Relaxed surfaces of ZrTi3CrMn3Fe4 (Pm)

Miller indices refer to the conventional cell with roughly a = 4.9 Å, b = 5.0 Å, c = 7.0 Å, beta = 88.3°. A slab's termination, or an adsorbate's site, needn't be the most stable one. Unless it was free, the lattice is the bulk crystal's, which may come from another functional.

A (001) slab (2 Cr, 8 Fe, 6 Mn, 6 Ti and 2 Zr atoms, net moment 22.5 μB), relaxed in r2SCAN with the first 9 atoms held:
24
Lattice="4.8579 0 0 0 4.9877 0 0 0 28.1147" pbc="T T F"
Mn 0.235 1.27 11.857
Mn 0.235 3.718 11.857
Ti 2.648 0 12.742
Fe 1.445 2.494 13.644
Fe 3.853 2.494 13.645
Zr 0.203 0 14.47
Fe 2.649 1.27 15.381
Fe 2.649 3.718 15.381
Ti 0.254 2.494 16.256
Zr 4.747 0 7.617
Fe 2.391 1.295 8.443
Fe 2.391 3.692 8.443
Ti 0.061 2.494 9.339
Cr 1.308 0 10.162
Mn 3.711 0 10.152
Ti 2.619 2.494 11.073
Cr 1.529 0 17.118
Mn 3.926 0 17.133
Ti 2.8 2.494 18.004
Mn 0.431 1.266 18.848
Mn 0.431 3.722 18.848
Ti 2.894 0 19.707
Fe 1.745 2.494 20.516
Fe 4.021 2.494 20.536

A (001) slab (4 Cr, 16 Fe, 12 Mn, 12 Ti and 4 Zr atoms, net moment 45.7 μB), relaxed in r2SCAN with the first 20 atoms held:
48
Lattice="4.8579 0 0 0 9.9755 0 0 0 28.9405" pbc="T T F"
Ti 2.816 2.494 11.886
Ti 2.816 7.482 11.886
Mn 0.439 1.27 12.683
Mn 0.439 3.718 12.683
Mn 0.439 6.257 12.683
Mn 0.439 8.706 12.683
Ti 2.851 0 13.567
Ti 2.851 4.988 13.567
Fe 1.648 2.494 14.47
Fe 4.056 2.494 14.471
Fe 1.648 7.482 14.47
Fe 4.056 7.482 14.471
Zr 0.407 0 15.296
Zr 0.407 4.988 15.296
Fe 2.852 1.27 16.206
Fe 2.852 3.718 16.206
Fe 2.852 6.258 16.206
Fe 2.852 8.705 16.206
Ti 0.458 2.494 17.081
Ti 0.458 7.482 17.081
Fe 3.832 2.494 7.582
Fe 1.346 2.494 7.668
Zr 0.143 5.019 8.329
Zr 0.143 9.944 8.329
Fe 2.648 1.247 9.231
Fe 2.648 3.74 9.231
Fe 2.59 6.296 9.264
Fe 2.59 8.667 9.264
Ti 0.258 2.494 10.136
Ti 0.266 7.482 10.17
Mn 3.936 4.992 10.949
Mn 3.936 9.971 10.949
Cr 1.513 4.996 10.974
Cr 1.513 9.968 10.974
Cr 1.718 0.002 17.945
Cr 1.718 4.985 17.945
Mn 4.128 0.016 17.974
Mn 4.128 4.972 17.974
Ti 2.998 7.482 18.747
Ti 3.02 2.494 18.783
Mn 0.655 6.267 19.633
Mn 0.655 8.696 19.633
Mn 0.678 1.253 19.79
Mn 0.678 3.735 19.79
Ti 3.117 5.193 20.478
Ti 3.117 9.77 20.478
Fe 1.965 7.482 21.325
Fe 4.259 7.482 21.363

A (010) slab (3 Cr, 12 Fe, 9 Mn, 9 Ti and 3 Zr atoms, net moment 32.2 μB), relaxed in r2SCAN with the first 12 atoms held:
36
Lattice="4.8579 0 0 -0.2035 6.9699 0 0 0 28.6936" pbc="T T F"
Mn 0.032 2.612 12.488
Fe 2.242 6.059 12.488
Fe 1.241 0.825 13.712
Fe 3.649 0.825 13.712
Ti 2.409 3.41 13.712
Ti 4.705 5.184 13.712
Mn 0.032 2.612 14.936
Fe 2.242 6.059 14.936
Zr 0 0 16.206
Ti 2.444 1.728 16.206
Cr 1.122 4.318 16.206
Mn 3.52 4.322 16.206
Mn 0.011 2.835 7.329
Fe 2.312 5.688 7.6
Fe 1.25 0.786 8.685
Fe 3.658 0.779 8.662
Ti 2.419 3.368 8.82
Ti -0.115 5.237 8.781
Mn 0.005 2.58 9.876
Fe 2.261 6.078 9.937
Zr 0.001 0.006 11.24
Cr 1.119 4.313 11.24
Mn 3.525 4.323 11.213
Ti 2.446 1.729 11.252
Mn 0.022 2.616 17.49
Fe 2.249 6.054 17.469
Fe 1.232 0.806 18.686
Fe 3.655 0.81 18.668
Ti 2.403 3.42 18.655
Ti 4.704 5.184 18.679
Mn 0.038 2.554 19.993
Fe 2.189 6.088 19.963
Ti 2.469 1.698 20.918
Zr 0.015 0.021 21.133
Mn 3.491 4.345 21.16
Cr 1.083 4.251 21.349

A (100) slab (3 Cr, 12 Fe, 9 Mn, 9 Ti and 3 Zr atoms, net moment 36 μB), relaxed in r2SCAN with the first 12 atoms held:
36
Lattice="4.9877 0 0 0 6.9729 0 0 0 28.3851" pbc="T T F"
Zr 0 0.142 12.357
Ti 2.494 1.929 12.356
Mn 1.27 4.504 12.465
Mn 3.718 4.504 12.465
Cr 0 2.831 13.605
Fe 2.494 6.326 13.622
Fe 1.27 1.124 14.775
Fe 3.718 1.124 14.775
Ti 2.494 3.777 14.864
Ti 0 5.459 14.851
Mn 0 2.897 16.002
Fe 2.494 6.397 16.029
Zr 0 0.099 7.545
Mn 1.271 4.383 7.584
Mn 3.716 4.383 7.584
Ti 2.494 1.884 7.809
Cr 0 2.673 8.698
Fe 2.494 6.253 8.722
Fe 1.264 0.968 9.939
Fe 3.724 0.968 9.939
Ti 0 5.345 9.981
Ti 2.494 3.698 10.055
Mn 0 2.754 11.14
Fe 2.494 6.26 11.176
Zr 0 0.287 17.193
Ti 2.494 2.064 17.199
Mn 1.268 4.649 17.313
Mn 3.719 4.649 17.313
Cr 0 2.953 18.483
Fe 2.494 6.483 18.491
Ti 2.494 3.855 19.587
Fe 1.264 1.206 19.717
Fe 3.724 1.206 19.717
Ti 0 5.691 19.659
Fe 2.494 6.222 20.819
Mn 0 3.211 20.962

A (011) slab (3 Cr, 12 Fe, 9 Mn, 9 Ti and 3 Zr atoms, net moment 32.5 μB), relaxed in r2SCAN with the first 16 atoms held:
36
Lattice="4.8579 0 0 -0.2035 8.5707 0 0 0 27.1515" pbc="T T F"
Ti 2.444 7.21 11.539
Ti 0.051 2.902 11.556
Fe 2.445 4.325 12.042
Mn 0.235 0.098 12.057
Zr 0 5.805 12.545
Ti 2.612 1.459 12.589
Mn 0.235 1.523 14.048
Cr 1.325 3.649 14.088
Mn 3.724 3.652 14.086
Fe 2.445 5.804 14.108
Fe 1.241 7.928 14.093
Fe 3.649 7.927 14.093
Ti 2.648 1.542 15.595
Ti 0.051 5.804 15.612
Mn 0.235 3.001 16.113
Fe 2.445 7.228 16.098
Ti 0.04 0.01 7.755
Mn -0.014 5.807 7.835
Fe 2.37 1.362 7.998
Zr -0.068 2.895 8.522
Ti 2.412 7.14 8.685
Fe 1.214 5.003 9.998
Fe 3.635 5.03 10.022
Mn 0.012 7.176 9.987
Cr 1.328 0.775 10.068
Mn 3.726 0.77 10.063
Fe 2.433 2.916 10.057
Zr 0.209 0.141 16.648
Ti 2.592 4.346 16.596
Fe 2.646 0.15 18.133
Fe 1.47 2.22 18.107
Fe 3.819 2.22 18.055
Mn 0.25 4.367 18.177
Mn 3.721 6.461 18.201
Cr 1.321 6.502 18.295
Ti 2.746 3.994 19.403

A (101) slab (3 Cr, 12 Fe, 9 Mn, 9 Ti and 3 Zr atoms, net moment 34.2 μB), relaxed in r2SCAN with the first 16 atoms held:
36
Lattice="4.9877 0 0 0 8.3811 0 0 0 27.1589" pbc="T T F"
Mn 0 5.817 11.034
Fe 2.494 1.61 11.08
Ti 2.494 4.443 11.54
Ti 0 0.191 11.579
Fe 1.27 2.385 13.046
Fe 3.718 2.385 13.046
Fe 2.494 0.273 13.083
Cr 0 4.455 13.081
Mn 1.27 6.479 13.121
Mn 3.718 6.479 13.121
Zr 0 0.288 14.546
Ti 2.494 4.496 14.655
Mn 0 3.12 15.073
Fe 2.494 7.293 15.12
Ti 2.494 1.745 15.58
Ti 0 5.874 15.619
Ti 2.494 6.888 7.813
Mn 1.284 0.689 9.043
Mn 3.704 0.689 9.043
Fe 2.494 2.973 9.016
Cr 0 7.105 9.041
Fe 1.322 5.057 9.058
Fe 3.665 5.057 9.058
Zr 0 2.99 10.445
Ti 2.494 7.196 10.701
Cr 0 1.763 17.085
Mn 1.26 3.84 17.12
Mn 3.728 3.84 17.12
Fe 1.272 8.082 17.119
Fe 3.715 8.082 17.119
Fe 2.494 5.987 17.155
Ti 2.494 1.864 18.517
Zr 0 5.996 18.573
Mn 0 0.569 19.235
Fe 2.494 4.482 19.165
Ti 0 3.237 19.444

A (012) slab (4 Cr, 16 Fe, 12 Mn, 12 Ti and 4 Zr atoms, net moment 45.1 μB), relaxed in r2SCAN with the first 18 atoms held:
48
Lattice="4.8579 0 0 -0.2035 12.1692 0 0 0 25.756" pbc="T T F"
Fe 1.445 2.614 11.12
Fe 3.853 2.613 11.121
Fe 2.649 0.616 11.843
Ti 2.648 5.175 11.809
Mn 0.235 6.722 11.811
Ti 2.612 8.182 11.859
Cr 1.325 10.747 12.543
Mn 3.724 10.749 12.539
Fe 2.649 2.622 13.245
Zr 0.203 4.185 13.226
Mn 0.235 8.729 13.213
Ti 0.254 1.118 13.261
Fe 1.445 6.702 13.977
Fe 3.853 6.702 13.978
Ti 2.816 0.102 14.715
Fe 2.649 4.705 14.7
Ti 2.648 9.263 14.666
Mn 0.235 10.811 14.668
Mn 0.226 0.509 7.378
Zr -0.077 8.188 7.538
Fe 2.372 6.56 7.551
Ti 0.034 5.19 7.765
Fe 3.666 10.674 8.341
Fe 1.191 10.627 8.356
Mn 0.209 2.62 8.855
Ti 2.638 1.066 8.952
Fe 2.448 8.689 8.983
Ti 2.617 4.109 9.101
Cr 1.331 6.681 9.705
Mn 3.735 6.682 9.688
Zr 0.202 0.097 10.359
Mn 0.226 4.636 10.352
Ti 0.067 9.162 10.416
Fe 2.458 10.691 10.399
Cr 1.5 2.643 15.406
Mn 3.938 2.659 15.417
Ti 0.247 5.208 16.001
Mn 0.451 0.654 16.135
Fe 2.663 6.691 16.127
Zr 0.219 8.28 16.141
Fe 3.809 10.741 16.815
Fe 1.498 10.753 16.806
Ti 2.817 4.151 17.278
Ti 2.913 1.087 17.406
Fe 2.637 8.717 17.536
Mn 0.421 2.907 17.736
Mn 4.055 6.499 18.267
Cr 1.603 6.444 18.389

A (112) slab (5 Cr, 20 Fe, 15 Mn, 15 Ti and 5 Zr atoms, net moment 55 μB), relaxed in r2SCAN with the first 24 atoms held:
60
Lattice="6.9625 0 0 -0.3256 9.7475 0 0 0 26.2651" pbc="T T F"
Fe 4.388 0.062 11.244
Mn 0.833 2.478 11.259
Mn 4.177 4.828 11.3
Fe 0.636 7.335 11.291
Ti 1.793 0.051 12.507
Cr 6.079 1.249 12.521
Mn 5.931 3.633 12.522
Ti 1.584 4.871 12.521
Fe 5.919 6.13 12.525
Zr 3.289 7.331 12.477
Fe 5.882 8.571 12.511
Ti 3.395 2.47 12.571
Mn 4.406 0.045 13.747
Fe 0.673 7.377 13.732
Mn 0.787 2.395 13.788
Fe 4.209 4.902 13.78
Mn 2.541 1.201 15.01
Ti 5.157 2.438 15.009
Fe 2.529 3.697 15.014
Zr -0.1 4.898 14.965
Fe 2.493 6.138 15
Ti 5.04 7.366 14.995
Cr 2.364 8.563 15.01
Ti 0.006 0.037 15.059
Cr 5.819 6.045 7.362
Mn 5.673 8.561 7.424
Zr 3.524 2.491 7.499
Fe 6.123 1.323 7.584
Ti 1.823 0.02 7.708
Fe 6.128 3.643 7.799
Ti 1.583 4.886 7.764
Ti 3.145 7.342 7.823
Fe 4.307 0.068 8.714
Fe 0.915 2.449 8.72
Mn 4.177 4.908 8.715
Mn 0.576 7.258 8.727
Zr 0.011 0.019 9.985
Fe 2.665 1.262 10.032
Ti 4.956 7.28 10.047
Ti 5.161 2.495 10.053
Cr 2.528 3.661 10.057
Ti 6.774 4.893 10.139
Mn 2.346 6.073 10.055
Fe 2.337 8.57 10.06
Fe 0.803 2.46 16.284
Fe 4.234 4.928 16.292
Mn 0.7 7.352 16.302
Mn 4.081 9.733 16.294
Ti 3.307 7.379 17.339
Ti 1.73 0.038 17.418
Ti 1.677 4.901 17.351
Zr 3.494 2.46 17.485
Fe 6.04 3.694 17.5
Fe 6.075 1.284 17.551
Cr 6.016 6.111 17.637
Mn 5.84 8.535 17.664
Fe 0.947 2.413 18.619
Fe 3.655 9.648 18.707
Mn 3.973 5.088 18.887
Mn 1.144 7.336 18.929

A (10-1) slab (3 Cr, 12 Fe, 9 Mn, 9 Ti and 3 Zr atoms, net moment 30.9 μB), relaxed in r2SCAN with the first 16 atoms held:
36
Lattice="4.9877 0 0 0 8.6138 0 0 0 26.7216" pbc="T T F"
Ti 0 0.038 11.431
Ti 2.494 4.329 11.36
Fe 2.494 1.477 11.875
Cr 0 5.779 11.883
Zr 0 2.855 12.368
Ti 2.494 7.27 12.39
Fe 1.27 5.028 13.812
Fe 3.718 5.028 13.812
Mn 0 7.185 13.826
Mn 1.27 0.759 13.929
Mn 3.718 0.759 13.929
Fe 2.494 2.916 13.858
Ti 2.494 7.184 15.291
Ti 0 2.892 15.362
Cr 0 0.02 15.813
Fe 2.494 4.331 15.806
Ti 0 5.841 7.726
Cr 0 2.91 7.838
Fe 2.494 7.1 7.923
Zr 0 8.601 8.447
Ti 2.494 4.525 8.618
Fe 1.294 2.145 9.82
Fe 3.693 2.145 9.82
Fe 2.494 0.06 9.899
Mn 0 4.325 9.888
Mn 1.26 6.543 10.014
Mn 3.727 6.543 10.014
Ti 2.494 1.532 16.283
Zr 0 5.712 16.364
Fe 1.315 7.845 17.707
Fe 3.673 7.845 17.707
Mn 0 1.346 17.771
Fe 2.494 5.787 17.759
Mn 1.265 3.542 17.874
Mn 3.723 3.542 17.874
Ti 2.494 1.115 18.973

A (102) slab (4 Cr, 16 Fe, 12 Mn, 12 Ti and 4 Zr atoms, net moment 45.7 μB), relaxed in r2SCAN with the first 18 atoms held:
48
Lattice="4.9877 0 0 0 11.7925 0 0 0 25.7703" pbc="T T F"
Fe 2.494 0.524 11.08
Ti 2.494 4.97 11.059
Mn 0 6.435 11.054
Ti 2.494 7.871 11.133
Fe 1.27 2.521 11.769
Fe 3.718 2.521 11.769
Zr 0 0.037 12.46
Cr 0 4.454 12.511
Ti 0 8.836 12.511
Fe 2.494 10.34 12.528
Mn 1.27 6.341 13.242
Mn 3.718 6.341 13.242
Ti 2.494 1.052 13.93
Mn 0 2.517 13.926
Ti 2.494 3.953 14.004
Fe 2.494 8.398 13.951
Fe 1.27 10.395 14.64
Fe 3.718 10.395 14.64
Mn 1.254 2.09 7.495
Mn 3.734 2.09 7.495
Mn 0 10.529 7.967
Fe 2.494 4.366 8.159
Ti 2.494 8.863 8.38
Ti 2.494 11.749 8.534
Fe 1.342 6.379 8.934
Fe 3.645 6.379 8.934
Zr 0 3.957 9.49
Cr 0 8.356 9.535
Fe 2.494 2.483 9.642
Ti 0 0.949 9.697
Mn 1.261 10.24 10.35
Mn 3.727 10.24 10.35
Zr 0 7.914 15.328
Cr 0 0.551 15.372
Ti 0 4.895 15.389
Fe 2.494 6.41 15.403
Mn 1.258 2.487 16.113
Mn 3.729 2.487 16.113
Ti 2.494 0.103 16.73
Ti 2.494 8.922 16.67
Fe 2.494 4.484 16.899
Mn 0 10.375 16.895
Fe 1.235 6.463 17.463
Fe 3.753 6.463 17.463
Ti 0 1.045 18.073
Zr 0 3.985 18.218
Fe 2.494 2.358 18.278
Cr 0 8.408 18.436

A (11-2) slab (5 Cr, 20 Fe, 15 Mn, 15 Ti and 5 Zr atoms, net moment 54.5 μB), relaxed in r2SCAN with the first 24 atoms held:
60
Lattice="6.9625 0 0 0.0416 9.9536 0 0 0 26.0524" pbc="T T F"
Cr 2.79 0.035 11.19
Mn 6.215 2.523 11.242
Fe 2.813 5.015 11.182
Fe 6.35 7.49 11.178
Ti 5.466 0.018 12.387
Mn 1.117 1.258 12.396
Ti 3.679 2.571 12.405
Ti 5.441 5.009 12.441
Fe 1.104 6.268 12.412
Zr 3.757 7.453 12.418
Fe 1.141 8.709 12.374
Mn 1.071 3.788 12.482
Fe 2.919 0.021 13.615
Cr 6.363 2.519 13.626
Fe 6.386 7.5 13.619
Mn 2.825 5.008 13.679
Fe 4.672 1.24 14.811
Ti 2.077 2.503 14.824
Mn 4.69 3.743 14.832
Ti 0.29 5.055 14.842
Fe 4.677 8.752 14.849
Mn 4.644 6.272 14.919
Ti 2.051 7.493 14.878
Zr 0.367 9.938 14.855
Mn 0.954 6.192 7.391
Mn 0.863 8.815 7.394
Zr 3.487 2.474 7.515
Fe 0.849 1.349 7.668
Fe 0.977 3.707 7.652
Ti 5.296 4.821 7.689
Ti 5.294 0.134 7.776
Ti 3.533 7.404 7.78
Mn 2.669 0.033 8.709
Fe 6.136 2.558 8.713
Fe 2.806 5.009 8.654
Cr 6.254 7.5 8.688
Ti 0.13 0.113 9.981
Mn 4.44 1.322 10.027
Ti 1.874 2.521 10.02
Fe 4.472 3.779 9.989
Zr 0.212 4.965 10.009
Fe 4.526 6.203 9.957
Ti 1.931 7.512 9.989
Mn 4.557 8.732 9.968
Fe 2.971 0.048 16.133
Fe 6.475 2.496 16.062
Cr 2.982 4.985 16.072
Mn 6.386 7.498 16.157
Ti 5.636 0.106 17.2
Ti 5.704 4.918 17.169
Ti 3.791 7.548 17.152
Fe 1.26 1.294 17.294
Zr 3.851 2.481 17.316
Fe 1.251 3.698 17.256
Mn 1.266 6.187 17.374
Mn 1.268 8.759 17.422
Fe 3.446 5.176 18.331
Fe 6.449 2.548 18.43
Cr 6.212 7.468 18.633
Mn 3.376 9.854 18.675

A (10-2) slab (4 Cr, 16 Fe, 12 Mn, 12 Ti and 4 Zr atoms, net moment 42.6 μB), relaxed in r2SCAN with the first 18 atoms held:
48
Lattice="4.9877 0 0 0 12.1232 0 0 0 25.4051" pbc="T T F"
Zr 0 0 10.93
Mn 0 4.569 10.904
Fe 2.494 10.66 10.91
Ti 0 9.155 10.956
Fe 1.27 2.525 11.591
Fe 3.718 2.525 11.591
Fe 2.494 0.541 12.319
Ti 2.494 5.043 12.291
Cr 0 6.584 12.315
Ti 2.494 8.159 12.312
Mn 1.27 10.647 13.086
Mn 3.718 10.647 13.086
Ti 0 1.006 13.749
Fe 2.494 2.512 13.703
Zr 0 3.975 13.723
Mn 0 8.544 13.697
Fe 1.27 6.499 14.384
Fe 3.718 6.499 14.384
Mn 1.264 3.054 7.509
Mn 3.723 3.054 7.509
Mn 0 0.601 7.989
Fe 2.494 6.536 8.067
Zr 0 8.193 8.115
Ti 0 5.284 8.371
Fe 1.226 10.657 8.858
Fe 3.762 10.657 8.858
Ti 2.494 1.037 9.389
Cr 0 2.618 9.507
Fe 2.494 8.678 9.477
Ti 2.494 4.231 9.607
Mn 1.262 6.701 10.265
Mn 3.726 6.701 10.265
Ti 2.494 0.035 15.057
Fe 2.494 4.528 15.09
Ti 2.494 8.999 15.091
Cr 0 10.525 15.078
Mn 1.271 2.49 15.886
Mn 3.717 2.49 15.886
Ti 0 5.008 16.397
Mn 0 0.364 16.538
Fe 2.494 6.532 16.541
Zr 0 7.955 16.596
Fe 1.326 10.426 17.098
Fe 3.662 10.426 17.098
Ti 2.494 4.091 17.576
Ti 2.494 0.723 17.701
Fe 2.494 8.504 17.892
Cr 0 2.403 18.013

A (110) slab (3 Cr, 12 Fe, 9 Mn, 9 Ti and 3 Zr atoms, net moment 32.5 μB), relaxed in r2SCAN with the first 12 atoms held:
36
Lattice="6.9625 0 0 -0.142 6.9714 0 0 0 24.6622" pbc="T T F"
Ti 1.935 1.968 10.979
Ti 5.299 5.426 11.027
Fe 6.35 1.112 11.859
Mn 4.548 2.849 11.852
Mn 2.683 4.56 11.912
Fe 0.962 6.347 11.887
Zr 3.757 0.219 12.72
Ti 0.148 3.781 12.777
Fe 1.141 1.147 13.566
Cr 2.832 2.89 13.614
Fe 6.244 6.383 13.611
Mn 4.502 4.597 13.683
Ti 4.974 1.72 7.688
Ti 1.999 5.461 7.788
Mn 1.026 2.728 8.198
Mn 6.005 4.486 8.214
Fe 2.824 1.083 8.498
Fe 4.363 6.282 8.476
Zr 0.194 0.135 9.244
Ti 3.527 3.714 9.378
Cr 6.234 2.829 10.066
Mn 0.93 4.544 10.12
Fe 4.543 1.062 10.157
Fe 2.69 6.323 10.197
Ti 5.516 2.043 14.462
Ti 1.891 5.511 14.497
Fe 2.937 1.158 15.337
Fe 4.555 6.445 15.347
Mn 1.176 2.914 15.375
Mn 6.308 4.659 15.398
Ti 3.727 3.894 16.15
Zr 0.36 0.289 16.251
Fe 4.715 1.408 16.804
Fe 2.966 6.491 17.048
Mn 1.363 4.73 17.198
Cr 6.418 3.117 17.256

A (111) slab (4 Cr, 16 Fe, 12 Mn, 12 Ti and 4 Zr atoms, net moment 43.9 μB), relaxed in r2SCAN with the first 18 atoms held:
48
Lattice="6.9625 0 0 3.2475 7.7264 0 0 0 27.2112" pbc="T T F"
Fe 2.635 4.406 11.411
Mn 0.929 0.472 11.47
Zr 7.004 3.221 11.778
Fe 2.671 2.1 12.21
Mn 7.795 5.96 12.188
Ti 5.299 0.907 12.612
Fe 4.388 3.669 12.952
Mn 5.931 7.461 13.011
Ti 3.395 6.376 13.432
Fe 0.962 1.342 13.793
Cr 6.079 5.204 13.779
Ti 1.793 4.066 14.151
Fe 6.208 2.904 14.551
Mn 7.75 6.697 14.609
Zr 3.615 1.72 14.917
Fe 6.244 0.598 15.35
Mn 4.406 4.459 15.327
Ti 5.157 7.131 15.751
Cr 2.361 0.421 7.194
Fe 7.885 4.211 7.671
Ti 8.44 7.003 8.082
Mn 4.137 1.936 8.234
Fe 6.188 5.964 8.359
Zr 3.541 4.731 8.614
Mn 4.243 7.407 9.04
Fe 6.06 3.584 9.073
Ti 1.718 2.423 9.51
Fe 7.821 5.13 9.83
Mn 6.022 1.226 9.857
Ti 3.514 0.157 10.361
Fe 4.326 2.851 10.611
Cr 9.49 6.697 10.658
Ti 5.178 5.563 11.046
Fe 0.979 2.167 16.095
Mn 2.559 5.983 16.148
Ti 6.95 4.871 16.519
Cr 2.663 3.716 16.858
Fe 7.797 7.581 16.915
Ti 5.365 2.551 17.253
Fe 2.791 1.4 17.697
Mn 4.358 5.241 17.81
Zr 0.277 0.228 18.097
Fe 6.197 6.816 18.435
Mn 7.896 2.991 18.502
Ti 8.605 5.695 18.729
Fe 4.683 0.827 19.102
Ti 3.484 3.203 19.388
Mn 6.081 4.489 19.479

A (11-1) slab (4 Cr, 16 Fe, 12 Mn, 12 Ti and 4 Zr atoms, net moment 43.8 μB), relaxed in r2SCAN with the first 18 atoms held:
48
Lattice="6.9625 0 0 3.431 7.8566 0 0 0 26.9899" pbc="T T F"
Fe 4.493 2.087 11.381
Cr 6.221 6.003 11.373
Zr 7.146 3.212 11.754
Fe 4.53 4.42 12.102
Mn 6.215 0.496 12.195
Ti 8.897 5.616 12.506
Fe 2.813 2.884 12.911
Mn 4.548 6.792 12.899
Ti 3.679 0.181 13.315
Fe 6.35 5.238 13.675
Mn 1.071 1.314 13.766
Ti 5.441 2.487 14.106
Fe 8.066 3.693 14.468
Cr 9.794 7.609 14.46
Zr 3.757 4.818 14.842
Fe 8.103 6.026 15.189
Mn 2.825 2.102 15.282
Ti 5.508 7.222 15.594
Mn 4.35 5.854 7.437
Fe 6.062 2.225 7.637
Cr 2.533 4.392 8.138
Ti 8.884 7.283 8.11
Fe 0.832 0.441 8.307
Zr 3.511 1.618 8.638
Fe 7.908 2.786 9.038
Mn 6.062 6.804 9.067
Ti 5.308 3.993 9.467
Fe 6.196 1.297 9.824
Mn 7.943 5.183 9.812
Ti 3.566 6.422 10.25
Fe 2.796 3.617 10.576
Mn 7.882 7.587 10.656
Ti 1.873 0.879 11.031
Mn 4.686 0.521 16.001
Fe 6.407 4.493 16.012
Ti 7.267 1.802 16.353
Fe 9.873 6.82 16.762
Mn 4.693 2.91 16.877
Ti 2.037 4.109 17.136
Fe 4.688 5.309 17.55
Cr 2.982 1.324 17.583
Zr 7.236 6.409 17.958
Fe 4.605 7.633 18.183
Mn 6.569 3.688 18.408
Ti 5.759 0.991 18.531
Fe 2.86 6.223 19.067
Mn 1.446 2.114 19.246
Ti 3.969 3.704 19.159
